Relaxed point defects in LiK3Si4 (P213)

Each is one defect in a periodic cell, named by the atoms that it adds and removes. Nearby atoms may have rearranged, and its site needn't be the most stable one. Unless it was free, the lattice is the bulk crystal's, which may come from another functional.

Si in place of one K atom (K23Li8Si33, charge -1), loosely relaxed in r2SCAN:
64
Lattice="12.3674 0 0 0 12.3674 0 0 0 12.3674" pbc="T T T"
Li 5.959 6.396 0.142
Si 1.888 1.106 0.211
K 8.766 1.982 0.389
K 8.805 8.306 0.697
Si 3.517 7.289 0.82
Si 0.304 2.799 1.004
Si 5.369 8.814 1.14
K 0.297 8.286 1.775
K 5.585 3.526 2.057
K 4.529 12.012 2.098
Si 2.312 2.245 2.272
Si 1.329 12.358 2.337
Si 5.071 6.936 2.645
Si 3.557 8.771 2.672
K 10.217 11.694 2.848
Li 10.949 3.927 2.881
Si 0.062 1.811 3.134
Si 7.216 0.766 3.467
K 2.039 5.387 3.56
Si 8.776 2.542 3.654
K 7.988 5.787 3.682
Si 10.062 8.467 4.008
K 6.803 9.701 4.138
Si 11.18 6.372 4.187
Li 2.085 10.427 4.201
Si 6.803 2.583 5.001
Si 12.194 8.374 5.1
Si 8.607 1.019 5.432
K 3.273 2.023 5.496
K 3.834 7.919 5.865
Li 6.208 0.183 5.98
Si 10.202 7.388 6.155
Si 3.957 11.164 6.403
K 9.967 3.842 6.544
Li 0.213 6.038 6.461
K 10.16 10.729 6.58
Si 2.669 5.108 6.98
Si 0.834 3.574 7.266
Si 5.953 10.187 7.412
K 5.902 4.116 7.683
Li 8.096 8.179 8.14
K 0.615 8.848 8.396
Si 4.967 12.187 8.363
Si 3.836 10.088 8.535
K 1.702 0.368 8.583
Si 2.682 3.554 8.764
K 8.21 0.696 8.865
Si 1.176 5.386 8.87
K 4.041 6.893 9.696
Si 9.693 9.797 9.811
Si 11.224 11.619 9.836
Si 8.41 3.99 9.985
K 10.609 6.508 9.992
Li 4.468 2.006 10.083
Si 7.259 6.093 10.091
K 11.726 2.786 10.2
K 6.463 10.041 10.669
Si 6.258 4.087 11.048
Si 11.478 9.774 11.383
Si 9.624 11.327 11.638
K 2.539 10.245 11.795
K 2.723 4.391 11.921
Si 8.219 5.104 12.092
Li 11.984 12.248 12.341

Si in place of one K atom (K23Li8Si33, charge -3), relaxed in r2SCAN:
64
Lattice="12.3674 0 0 0 12.3674 0 0 0 12.3674" pbc="T T T"
Li 5.913 6.481 0.1
Si 2.299 1.194 0.168
K 9.128 2.17 0.595
K 8.698 8.478 0.685
Si 3.486 7.26 0.878
Si 5.248 8.922 1.014
Si 0.205 2.075 1.055
K 0.321 8.493 1.82
K 5.446 3.503 1.908
Si 1.275 0.11 2.066
Si 2.226 2.292 2.306
K 4.513 12.078 2.373
Si 5.202 7.082 2.599
Si 3.559 8.815 2.677
K 10.476 11.758 2.925
Si 7.413 0.965 3.276
K 8.279 5.564 3.303
K 2.137 5.535 3.614
Li 12.029 2.505 3.793
Si 10.052 8.51 3.939
Si 9.283 2.448 3.98
Si 11.302 6.493 4.147
K 6.912 9.882 4.098
Li 1.918 10.413 4.29
Si 7.032 2.712 4.915
Si 12.159 8.586 5.069
K 3.529 2.241 5.439
Si 8.451 0.765 5.492
Si 10.751 1.331 5.74
Li 6.166 0.274 5.91
K 4.17 7.915 5.859
Si 10.246 7.479 6.092
Si 3.972 11.218 6.246
Li 0.25 6.176 6.345
K 9.957 10.635 6.655
K 9.721 4.254 6.793
Si 0.857 3.72 6.858
Si 2.75 5.269 7.086
K 1.118 0.282 7.368
Si 5.934 10.348 7.403
K 5.819 3.812 7.814
Li 8.122 8.148 8.23
Si 4.795 12.32 8.255
K 0.583 8.787 8.368
Si 3.74 10.168 8.391
Si 2.487 3.456 8.594
Si 0.99 5.299 8.734
K 8.337 0.723 8.765
K 4.011 6.943 9.715
Si 9.681 9.779 9.837
Si 11.374 11.443 9.773
K 11.76 2.476 9.875
Si 7.276 6.123 10.027
Li 3.758 1.674 10.14
Si 8.372 3.98 10.085
K 10.607 6.508 10.151
K 6.418 10.385 10.639
Si 6.195 4.206 11.058
Si 11.429 9.697 11.439
K 2.536 10.308 11.639
Si 9.724 11.426 11.562
K 2.333 4.404 11.89
Si 8.154 5.224 12.103
Li 12.191 12.181 12.192

Si in place of one K atom (K23Li8Si33, charge +2, atomic moments summing to 0.4 μB), loosely relaxed in r2SCAN:
64
Lattice="12.3674 0 0 0 12.3674 0 0 0 12.3674" pbc="T T T"
K 8.315 1.722 0.195
Li 5.969 6.426 0.225
Si 1.918 1.122 0.477
K 8.803 8.26 0.677
Si 3.481 7.238 0.893
Si 5.262 8.882 1.14
Si 12.3 2.208 1.199
K 0.249 8.306 1.727
K 5.527 3.652 2.124
Li 10.418 4.314 2.205
Si 2.063 2.403 2.445
Si 0.881 0.258 2.464
K 10.109 11.592 2.641
K 4.257 11.948 2.599
Si 5.084 7.039 2.695
Si 3.457 8.774 2.697
Si 7.205 0.826 3.4
Si 8.74 2.594 3.43
Si 12.304 2.172 3.578
K 2.069 5.619 3.695
K 7.899 5.888 3.941
Si 10.072 8.46 4.005
Si 11.148 6.329 4.099
K 6.871 9.731 4.059
Li 1.934 9.99 4.572
Si 7.098 2.651 5.121
Si 12.201 8.275 5.072
Si 8.706 0.919 5.244
K 3.525 2.187 5.632
K 4.154 7.849 5.913
Li 6.288 0.198 5.966
Si 10.213 7.317 6.12
Si 4.08 11.171 6.272
K 10.175 3.749 6.365
Li 0.213 5.999 6.462
K 10.281 10.68 6.529
Si 2.714 5.17 7.062
Si 0.943 3.53 7.252
Si 6.072 10.258 7.333
K 6.044 4.408 7.713
Li 8.195 8.205 8.085
K 1.69 0.333 8.324
Si 5.02 12.228 8.29
K 0.697 8.76 8.374
Si 3.925 10.135 8.434
K 8.318 0.683 8.748
Si 2.768 3.522 8.769
Si 1.175 5.301 8.909
Si 9.769 9.76 9.724
K 4.053 6.904 9.799
Si 11.29 11.59 9.765
Li 4.76 2.137 9.851
K 10.609 6.488 9.907
Si 8.387 3.98 10.042
K 11.637 2.711 10.16
Si 7.342 6.134 10.288
K 6.522 10.009 10.648
Si 6.261 4.131 11.158
Si 11.526 9.721 11.313
Si 9.67 11.28 11.547
K 2.614 10.204 11.709
K 2.592 4.36 11.962
Si 8.301 4.994 12.217
Li 12.016 12.118 12.207

Si in place of one K atom (K23Li8Si33, charge -2, atomic moments summing to 0.4 μB), relaxed in r2SCAN:
64
Lattice="12.3674 0 0 0 12.3674 0 0 0 12.3674" pbc="T T T"
Li 5.914 6.514 0.082
Si 2.31 1.151 0.183
K 9.187 2.21 0.568
K 8.714 8.499 0.687
Si 3.489 7.28 0.851
Si 0.253 2.104 1.043
Si 5.271 8.921 1.042
K 0.306 8.455 1.802
K 5.494 3.557 1.923
Si 1.289 0.144 2.115
Si 2.294 2.322 2.264
K 4.57 12.093 2.379
Si 5.154 7.076 2.615
Si 3.535 8.834 2.653
K 10.467 11.748 2.885
Si 7.507 1.014 3.249
K 8.264 5.631 3.325
K 2.07 5.518 3.568
Li 12.277 2.173 3.75
Si 10.061 8.566 3.941
Si 9.292 2.494 4.025
Si 11.279 6.531 4.146
K 6.905 9.834 4.122
Li 1.905 10.452 4.228
Si 7.056 2.692 4.981
Si 12.17 8.606 5.076
Si 8.448 0.764 5.446
K 3.508 2.244 5.423
Si 10.74 1.393 5.784
K 4.003 7.926 5.836
Li 6.145 0.283 6.014
Si 10.233 7.528 6.089
Si 3.971 11.229 6.224
Li 0.226 6.175 6.328
K 10.04 10.678 6.66
Si 0.804 3.689 6.824
K 9.681 4.337 6.865
Si 2.718 5.199 7.054
K 1.143 0.261 7.405
Si 5.895 10.311 7.391
K 5.762 3.734 7.89
Li 8.183 8.134 8.206
Si 4.801 12.312 8.247
K 0.553 8.772 8.396
Si 3.701 10.191 8.369
Si 2.411 3.397 8.571
Si 0.947 5.268 8.695
K 8.335 0.735 8.798
K 4.012 6.919 9.661
Si 9.686 9.803 9.84
Si 11.373 11.477 9.779
K 11.706 2.494 9.871
Si 7.29 6.141 10.028
Li 3.633 1.564 10.116
Si 8.37 3.991 10.102
K 10.626 6.517 10.223
K 6.427 10.307 10.614
Si 6.198 4.234 11.076
Si 11.446 9.726 11.43
Si 9.73 11.445 11.572
K 2.545 10.272 11.669
K 2.387 4.392 11.846
Si 8.154 5.247 12.116
Li 12.21 12.193 12.194

Si in place of one Li atom (K24Li7Si33, charge -1), loosely relaxed in r2SCAN:
64
Lattice="12.3674 0 0 0 12.3674 0 0 0 12.3674" pbc="T T T"
Li 5.962 6.398 0.149
K 8.119 1.498 0.254
Si 2.438 1.125 0.414
K 8.779 8.335 0.516
Si 3.548 7.334 0.74
Si 5.333 8.946 1.02
Si 0.323 1.731 1.5
K 0.321 8.41 1.521
Si 1.244 11.776 1.552
Li 10.056 4.326 1.804
K 5.571 3.624 2.166
K 10.388 11.81 2.42
Si 2.449 2.402 2.464
Si 5.137 7.086 2.565
Si 3.533 8.842 2.563
K 4.48 11.993 2.581
Si 1.292 0.622 3.539
Si 7.334 0.829 3.535
Si 8.753 2.709 3.479
K 2.188 5.724 3.553
Si 10.143 8.506 3.798
K 7.883 5.926 3.91
Si 11.171 6.355 3.922
K 6.911 9.765 3.976
Li 1.876 10.367 4.134
K 11.838 3.055 4.458
Si 12.261 8.293 4.895
Si 6.968 2.687 5.055
Si 8.894 1.241 5.335
K 3.542 2.26 5.608
K 3.884 7.885 5.794
Li 6.395 0.237 5.934
Si 10.239 7.402 5.931
Si 4.092 11.206 6.127
K 10.476 10.857 6.24
Li 0.126 6.004 6.391
K 9.545 4.148 6.996
Si 2.515 5.086 7.095
Si 6.012 10.25 7.23
Si 0.595 3.617 7.452
K 1.46 0.298 7.597
Li 8.243 8.5 7.68
K 5.754 3.594 8.036
Si 3.841 10.108 8.24
Si 4.939 12.229 8.193
K 0.603 8.695 8.258
K 8.384 0.511 8.689
Si 2.497 3.467 8.846
Si 1.078 5.37 9.03
Si 9.697 9.725 9.453
Si 11.423 11.383 9.586
K 4.054 6.839 9.68
K 10.495 6.438 9.986
Si 8.364 3.76 10.176
Si 7.277 5.903 10.207
Li 3.862 1.665 10.351
K 6.498 9.943 10.454
K 11.863 2.212 10.57
Si 11.398 9.551 11.115
Si 6.229 3.973 11.264
Si 9.754 11.272 11.304
K 2.457 10.346 11.351
K 2.514 4.342 12.113
Si 8.227 4.949 12.243

Si in place of one Li atom (K24Li7Si33, charge -3), loosely relaxed in r2SCAN:
64
Lattice="12.3674 0 0 0 12.3674 0 0 0 12.3674" pbc="T T T"
Si 8.24 4.784 0.019
Si 2.096 1.174 0.12
Li 5.921 6.182 0.083
K 8.8 1.6 0.454
K 8.697 8.105 0.518
Si 3.529 7.294 0.758
Si 5.348 8.849 0.943
Si 0.153 2.155 1.221
K 0.299 8.437 1.557
Li 10.4 4.202 1.931
K 4.558 12.137 2.081
Si 1.216 0.176 2.157
Si 2.321 2.297 2.228
K 5.686 3.449 2.169
Si 3.568 8.86 2.549
Si 5.139 7.059 2.559
K 10.392 11.619 2.914
K 2.209 5.562 3.422
Si 7.349 0.794 3.63
Si 8.932 2.55 3.698
Si 11.33 6.281 3.82
K 7.98 5.815 3.861
Si 10.131 8.366 3.887
K 6.742 9.746 3.951
Li 1.982 10.547 4.09
K 12.142 2.367 4.494
Si 12.346 8.26 4.808
Si 7.108 2.609 5.225
Si 8.888 0.976 5.502
K 3.598 2.226 5.52
K 3.694 8.056 5.802
Si 10.461 7.167 5.914
Li 6.281 0.183 5.964
Li 0.334 5.996 6.293
Si 3.684 11.401 6.252
K 9.112 10.022 6.813
K 9.747 4.048 6.905
Si 2.757 5.09 6.944
Si 5.717 10.35 7.22
Si 0.834 3.656 7.345
K 5.943 4.092 8.04
Si 4.782 0.048 8.15
K 0.496 9.005 8.102
Si 3.686 10.297 8.389
K 1.49 0.422 8.542
Si 2.714 3.58 8.78
Si 1.319 5.522 8.833
K 8.175 0.743 8.884
Si 7.815 8.092 9.431
K 4.434 7.238 9.617
K 10.642 6.485 9.689
Si 11.016 11.61 9.809
Si 9.566 9.658 10.006
Si 8.517 3.823 10.19
K 11.784 2.757 10.342
Li 4.431 1.825 10.37
Si 7.463 5.955 10.384
K 6.387 10.74 10.72
Si 11.66 9.674 11.122
Si 6.419 3.501 11.332
K 2.604 10.253 11.672
K 2.691 4.375 11.94
Si 9.832 11.075 11.882
Li 12.16 12.142 12.198

One Li vacancy (K48Li15Si64, charge -1), relaxed in r2SCAN:
127
Lattice="12.3674 12.3674 0 12.3674 0 -12.3674 0 12.3674 -12.3674" pbc="T T T"
K 21.19 20.611 -24.106
Si 13.534 12.47 -22.63
K 17.882 15.906 -22.608
Si 14.61 14.607 -22.484
Si 17.435 19.363 -22.074
K 22.644 24.014 -22.023
K 14.475 17.878 -21.182
K 20.315 18.206 -20.901
Si 22.491 20.765 -20.902
K 19.161 22.074 -20.741
Li 14.314 10.374 -20.574
K 12.055 14.567 -20.253
Si 12.279 8.27 -19.861
Si 19.374 15.009 -19.655
Si 8.827 13.383 -19.326
K 15.912 14.466 -19.206
Si 22.701 19.561 -18.86
K 16.2 20.307 -18.884
Si 16.382 11.179 -18.426
Li 12.546 18.318 -18.369
K 9.482 10.287 -18.138
K 9.728 16.371 -17.892
K 22.078 16.355 -17.939
Si 15.018 17.429 -17.723
Si 13.19 15.862 -17.462
Si 18.239 22.699 -17.534
K 18.213 16.197 -16.785
K 12.939 8.873 -16.522
Si 4.869 12.278 -16.459
K 12.987 21.181 -16.475
Si 17.355 12.193 -16.429
Si 16.255 10.069 -16.309
K 14.063 12.66 -16.258
Si 16.195 22.488 -16.332
Si 13.385 5.4 -15.903
K 8.211 12.919 -15.852
K 20.621 12.983 -15.9
Si 14.99 15.883 -15.913
Si 13.445 17.692 -15.9
K 10.292 6.59 -15.257
K 16.38 6.822 -14.999
Si 9.774 9.768 -14.955
Si 11.248 11.623 -14.973
K 16.355 19.158 -15.019
K 10.609 18.827 -14.693
Si 8.419 16.24 -14.642
Si 20.771 16.194 -14.607
K 11.707 14.999 -14.471
K 24.019 15.066 -14.452
K 6.59 9.473 -14.442
Si 19.567 18.235 -14.397
Li 4.152 14.306 -14.347
Li 16.589 14.276 -14.271
K 18.843 10.014 -14.119
Si 11.635 9.744 -13.489
Si 6.299 16.365 -13.536
Si 11.545 22.043 -13.535
Si 18.672 16.188 -13.441
Si 22.051 11.181 -13.182
Si 9.762 11.234 -13.094
K 15.074 22.643 -13.083
K 15.013 10.245 -13.024
K 14.559 4.473 -12.672
K 14.724 16.794 -12.69
Li 12.196 12.184 -12.534
Si 8.291 17.34 -12.517
Si 8.273 4.868 -12.449
Si 2.097 13.53 -12.252
Li 18.323 6.346 -12.178
Si 14.53 13.528 -12.191
Li 5.958 6.282 -12.142
K 8.462 14.03 -12.046
K 20.886 13.982 -11.995
K 8.877 8.206 -11.795
Si 15.908 19.662 -11.579
Si 15.87 7.256 -11.535
Si 5.403 8.826 -11.346
Si 17.701 8.817 -11.281
Si 12.473 2.091 -11.194
Si 12.539 14.522 -11.193
K 12.668 8.456 -10.67
K 12.739 20.879 -10.74
Li 10.457 16.572 -10.45
Li 10.377 4.156 -10.418
K 4.476 12.052 -10.161
Si 13.537 12.531 -10.199
K 17.911 15.858 -10.186
Si 14.654 14.644 -10.078
K 16.802 12.029 -10.007
Si 3.594 8.853 -9.792
Si 5.103 7.021 -9.746
Si 15.891 8.807 -9.736
K 10.256 11.699 -9.715
K 14.545 17.905 -8.871
Si 8.856 2.568 -8.771
Si 7.267 13.179 -8.85
Si 19.662 13.151 -8.823
Si 8.818 14.978 -8.832
K 7.91 5.811 -8.536
Si 10.078 8.409 -8.476
Si 11.291 18.667 -8.539
K 6.826 9.722 -8.353
Si 11.186 6.29 -8.348
Li 14.284 10.455 -8.145
K 12.04 14.71 -7.928
Si 12.201 8.287 -7.376
Si 7.026 2.618 -7.261
Si 8.829 13.436 -7.02
K 15.866 14.544 -6.821
K 3.827 7.906 -6.551
Li 6.283 0.221 -6.405
Si 10.211 7.301 -6.352
Li 6.36 12.537 -6.395
Li 0.225 5.956 -6.081
Si 16.194 11.287 -6.063
K 10.007 10.59 -5.881
Si 2.621 5.096 -5.335
Si 13.151 15.904 -5.067
Si 6.011 10.203 -5.047
K 5.814 3.804 -4.443
Li 8.111 8.094 -4.249
K 13.983 12.73 -3.856
Si 2.567 3.586 -3.505
Si 9.695 9.684 -2.659
Si 11.189 11.532 -2.678
Si 7.312 5.995 -2.143
Li 12.14 12.133 -0.222
